Relaxed surfaces of Si18V18As17Te (Cmm2)

Miller indices refer to the conventional cell with roughly a = 4.8 Å, b = 14.4 Å, c = 22.4 Å. A slab's termination, or an adsorbate's site, needn't be the most stable one. Unless it was free, the lattice is the bulk crystal's, which may come from another functional.

A (001) slab (17 As, 18 Si, 1 Te and 18 V atoms), relaxed in r2SCAN with the first 30 atoms held:
54
Lattice="4.8088 0 0 2.4044 7.2132 0 0 0 35.2112" pbc="T T F"
V 0 0 12.097
V 2.404 2.405 12.102
V 4.809 4.808 12.102
As 2.404 0 13.084
As 4.809 2.405 13.084
As 2.404 4.808 13.084
As 0 0 14.785
As 2.404 2.404 14.788
As 4.809 4.809 14.788
V 2.404 0 15.767
V 4.809 2.404 15.767
V 2.404 4.809 15.767
Si 1.202 1.202 17.648
Si 3.607 1.202 17.648
Si 1.202 3.607 17.648
Si 3.607 3.607 17.648
Si 3.607 6.011 17.648
Si 6.011 6.011 17.648
V 0 0 19.53
V 2.404 2.404 19.529
V 4.809 4.809 19.529
As 2.404 0 20.509
As 4.809 2.404 20.51
As 2.404 4.809 20.51
As 0 0 22.214
As 2.404 2.405 22.212
As 4.809 4.808 22.212
V 2.404 0 23.195
V 4.809 2.407 23.196
V 2.404 4.807 23.196
Te 0 0 6.958
As 2.404 2.413 7.408
As 4.809 4.801 7.408
V 2.404 0 8.335
V 4.809 2.444 8.372
V 2.404 4.769 8.372
Si 1.201 1.2 10.208
Si 3.608 1.2 10.208
Si 1.202 3.607 10.228
Si 3.607 3.607 10.228
Si 3.605 6.013 10.208
Si 6.013 6.013 10.208
Si 1.202 1.202 25.079
Si 3.607 1.202 25.079
Si 1.202 3.607 25.08
Si 3.607 3.607 25.08
Si 3.607 6.011 25.079
Si 6.011 6.011 25.079
V 0 0 26.936
V 2.404 2.404 26.936
V 4.809 4.809 26.936
As 2.404 0 27.908
As 4.809 2.404 27.906
As 2.404 4.809 27.906
